Relaxed structures from a DFT study of RhCl(CO) adsorbed on Rh(111)

They can include metastable forms and reference structures, such as a clean host or a free molecule. Learned potentials proposed many of the starting structures, and made any amorphous part.

A slab (CClORh65), relaxed in rev-vdW-DF2 with the first 32 atoms held:
68
Lattice="10.7803 0 0 -5.3901 9.336 0 0 0 22.5" pbc="T T F"
Rh 0 1.556 6
Rh 2.695 1.556 6
Rh 5.39 1.556 6
Rh 8.085 1.556 6
Rh -1.347 3.89 6
Rh 1.347 3.89 6
Rh 4.043 3.89 6
Rh 6.738 3.89 6
Rh -2.695 6.224 6
Rh 0 6.224 6
Rh 2.695 6.224 6
Rh 5.39 6.224 6
Rh -4.043 8.558 6
Rh -1.348 8.558 6
Rh 1.348 8.558 6
Rh 4.043 8.558 6
Rh 1.347 0.778 8.2
Rh 4.043 0.778 8.2
Rh 6.738 0.778 8.2
Rh 9.433 0.778 8.2
Rh 0 3.112 8.2
Rh 2.695 3.112 8.2
Rh 5.39 3.112 8.2
Rh 8.085 3.112 8.2
Rh -1.347 5.446 8.2
Rh 1.347 5.446 8.2
Rh 4.043 5.446 8.2
Rh 6.738 5.446 8.2
Rh -2.695 7.78 8.2
Rh 0 7.78 8.2
Rh 2.695 7.78 8.2
Rh 5.39 7.78 8.2
Rh -0.007 0.014 10.368
Rh 2.688 0.019 10.388
Rh 5.379 0.006 10.363
Rh 8.077 0.01 10.365
Rh -1.353 2.341 10.365
Rh 1.342 2.337 10.364
Rh 4.022 2.33 10.388
Rh 6.729 2.339 10.366
Rh -2.682 4.66 10.399
Rh -0.009 4.668 10.365
Rh 2.679 4.666 10.368
Rh 5.384 4.668 10.365
Rh -4.046 7.007 10.365
Rh -1.357 7.007 10.366
Rh 1.334 7.004 10.365
Rh 4.034 7.007 10.358
Rh -0.044 1.522 12.528
Rh 5.385 1.56 12.531
Rh 8.043 1.554 12.531
Rh 1.354 3.945 12.528
Rh 4.033 3.914 12.523
Rh 6.706 3.897 12.536
Rh -2.717 6.247 12.536
Rh 2.685 6.236 12.523
Rh 5.373 6.233 12.528
Rh -0.02 6.261 12.531
Rh -4.068 8.553 12.523
Rh -1.354 8.559 12.531
Rh 1.339 8.562 12.531
Rh 4.027 8.56 12.523
Rh 2.687 1.56 12.631
Rh -1.375 3.906 12.72
Rh 0.284 2.947 14.571
C -1.424 3.916 14.725
Cl 2.294 1.798 15.004
O -2.1 4.291 15.614

A slab (CClORh65), relaxed in rev-vdW-DF2 with the first 32 atoms held:
68
Lattice="10.7803 0 0 -5.3901 9.336 0 0 0 22.5" pbc="T T F"
Rh 0 1.556 6
Rh 2.695 1.556 6
Rh 5.39 1.556 6
Rh 8.085 1.556 6
Rh -1.347 3.89 6
Rh 1.347 3.89 6
Rh 4.043 3.89 6
Rh 6.738 3.89 6
Rh -2.695 6.224 6
Rh 0 6.224 6
Rh 2.695 6.224 6
Rh 5.39 6.224 6
Rh -4.043 8.558 6
Rh -1.348 8.558 6
Rh 1.348 8.558 6
Rh 4.043 8.558 6
Rh 1.347 0.778 8.2
Rh 4.043 0.778 8.2
Rh 6.738 0.778 8.2
Rh 9.433 0.778 8.2
Rh 0 3.112 8.2
Rh 2.695 3.112 8.2
Rh 5.39 3.112 8.2
Rh 8.085 3.112 8.2
Rh -1.347 5.446 8.2
Rh 1.347 5.446 8.2
Rh 4.043 5.446 8.2
Rh 6.738 5.446 8.2
Rh -2.695 7.78 8.2
Rh 0 7.78 8.2
Rh 2.695 7.78 8.2
Rh 5.39 7.78 8.2
Rh 6.733 7.005 10.347
Rh 1.346 2.334 10.361
Rh 4.036 2.341 10.368
Rh 6.726 2.341 10.361
Rh 9.427 2.336 10.359
Rh -0.005 4.674 10.361
Rh 2.695 4.673 10.365
Rh 5.382 4.689 10.391
Rh 8.073 4.676 10.362
Rh -1.361 7.01 10.382
Rh 1.344 7.003 10.371
Rh 4.051 6.993 10.39
Rh -2.7 9.326 10.389
Rh -0.024 9.328 10.39
Rh 2.691 9.331 10.361
Rh 5.386 9.328 10.362
Rh -0.019 1.573 12.524
Rh 2.68 1.583 12.535
Rh 5.389 1.568 12.525
Rh 8.075 1.562 12.525
Rh -1.351 3.88 12.525
Rh 1.339 3.893 12.527
Rh 4.027 3.892 12.533
Rh 6.739 3.867 12.531
Rh -2.661 6.169 12.517
Rh 0.009 6.211 12.531
Rh 2.677 6.223 12.537
Rh -4.088 8.624 12.518
Rh 1.351 8.565 12.53
Rh 4.009 8.586 12.529
Rh -1.342 8.567 12.626
Rh 5.388 6.231 12.727
Rh -3.693 7.216 14.55
C 5.371 6.248 14.721
Cl -1.708 8.369 15.012
O 4.719 5.889 15.635

A slab (CClORh65), relaxed in rev-vdW-DF2 with the first 32 atoms held:
68
Lattice="10.7803 0 0 -5.3901 9.336 0 0 0 22.5" pbc="T T F"
Rh 0 1.556 6
Rh 2.695 1.556 6
Rh 5.39 1.556 6
Rh 8.085 1.556 6
Rh -1.347 3.89 6
Rh 1.347 3.89 6
Rh 4.043 3.89 6
Rh 6.738 3.89 6
Rh -2.695 6.224 6
Rh 0 6.224 6
Rh 2.695 6.224 6
Rh 5.39 6.224 6
Rh -4.043 8.558 6
Rh -1.348 8.558 6
Rh 1.348 8.558 6
Rh 4.043 8.558 6
Rh 1.347 0.778 8.2
Rh 4.043 0.778 8.2
Rh 6.738 0.778 8.2
Rh 9.433 0.778 8.2
Rh 0 3.112 8.2
Rh 2.695 3.112 8.2
Rh 5.39 3.112 8.2
Rh 8.085 3.112 8.2
Rh -1.347 5.446 8.2
Rh 1.347 5.446 8.2
Rh 4.043 5.446 8.2
Rh 6.738 5.446 8.2
Rh -2.695 7.78 8.2
Rh 0 7.78 8.2
Rh 2.695 7.78 8.2
Rh 5.39 7.78 8.2
Rh 0.001 0.006 10.363
Rh 2.692 0.02 10.39
Rh 5.388 0.013 10.367
Rh 8.083 0.009 10.364
Rh -1.349 2.341 10.366
Rh 1.357 2.331 10.388
Rh 4.037 2.337 10.367
Rh 6.734 2.341 10.364
Rh -0.003 4.667 10.365
Rh 2.703 4.667 10.366
Rh 5.387 4.669 10.366
Rh 8.06 4.658 10.403
Rh -4.043 7.006 10.366
Rh -1.356 7.008 10.363
Rh 1.345 7.007 10.36
Rh 4.046 7.004 10.363
Rh 5.425 1.522 12.526
Rh -0.011 1.561 12.531
Rh 8.111 1.551 12.532
Rh -1.333 3.898 12.536
Rh 1.34 3.919 12.525
Rh 4.015 3.948 12.527
Rh -2.691 6.244 12.53
Rh -0.003 6.233 12.526
Rh 2.687 6.241 12.524
Rh 5.389 6.262 12.535
Rh -4.048 8.563 12.529
Rh -1.333 8.552 12.527
Rh 1.35 8.557 12.525
Rh 4.04 8.564 12.528
Rh 2.69 1.561 12.63
Rh 6.745 3.899 12.728
Rh 5.061 2.94 14.57
C 6.77 3.906 14.731
Cl 3.055 1.788 15.008
O 7.439 4.279 15.627

A slab (CClORh65), relaxed in rev-vdW-DF2 with the first 32 atoms held:
68
Lattice="10.7803 0 0 -5.3901 9.336 0 0 0 22.5" pbc="T T F"
Rh 0 1.556 6
Rh 2.695 1.556 6
Rh 5.39 1.556 6
Rh 8.085 1.556 6
Rh -1.347 3.89 6
Rh 1.347 3.89 6
Rh 4.043 3.89 6
Rh 6.738 3.89 6
Rh -2.695 6.224 6
Rh 0 6.224 6
Rh 2.695 6.224 6
Rh 5.39 6.224 6
Rh -4.043 8.558 6
Rh -1.348 8.558 6
Rh 1.348 8.558 6
Rh 4.043 8.558 6
Rh 1.347 0.778 8.2
Rh 4.043 0.778 8.2
Rh 6.738 0.778 8.2
Rh 9.433 0.778 8.2
Rh 0 3.112 8.2
Rh 2.695 3.112 8.2
Rh 5.39 3.112 8.2
Rh 8.085 3.112 8.2
Rh -1.347 5.446 8.2
Rh 1.347 5.446 8.2
Rh 4.043 5.446 8.2
Rh 6.738 5.446 8.2
Rh -2.695 7.78 8.2
Rh 0 7.78 8.2
Rh 2.695 7.78 8.2
Rh 5.39 7.78 8.2
Rh 2.692 0.006 10.365
Rh 5.381 0.005 10.366
Rh 8.072 0.002 10.365
Rh 10.772 0.005 10.358
Rh 1.341 2.349 10.368
Rh 6.727 2.34 10.363
Rh 9.425 2.345 10.365
Rh 4.035 2.353 10.388
Rh -0.005 4.676 10.365
Rh 2.69 4.671 10.365
Rh 5.37 4.665 10.388
Rh 8.077 4.673 10.366
Rh -1.334 6.994 10.4
Rh 1.339 7.002 10.365
Rh 4.027 7 10.368
Rh 6.731 7.002 10.365
Rh -0.015 1.558 12.523
Rh 2.67 1.552 12.523
Rh 5.384 1.558 12.53
Rh 8.077 1.561 12.532
Rh -1.39 3.889 12.531
Rh 1.303 3.856 12.529
Rh 6.734 3.894 12.531
Rh -2.726 6.231 12.536
Rh 5.381 6.248 12.523
Rh 2.704 6.28 12.53
Rh -4.059 8.568 12.528
Rh -1.369 8.582 12.536
Rh 1.328 8.596 12.531
Rh 4.034 8.571 12.523
Rh 4.037 3.893 12.63
Rh -0.027 6.241 12.721
Rh 1.631 5.283 14.572
C -0.058 6.283 14.726
Cl 3.634 4.122 15.003
O -0.719 6.688 15.614
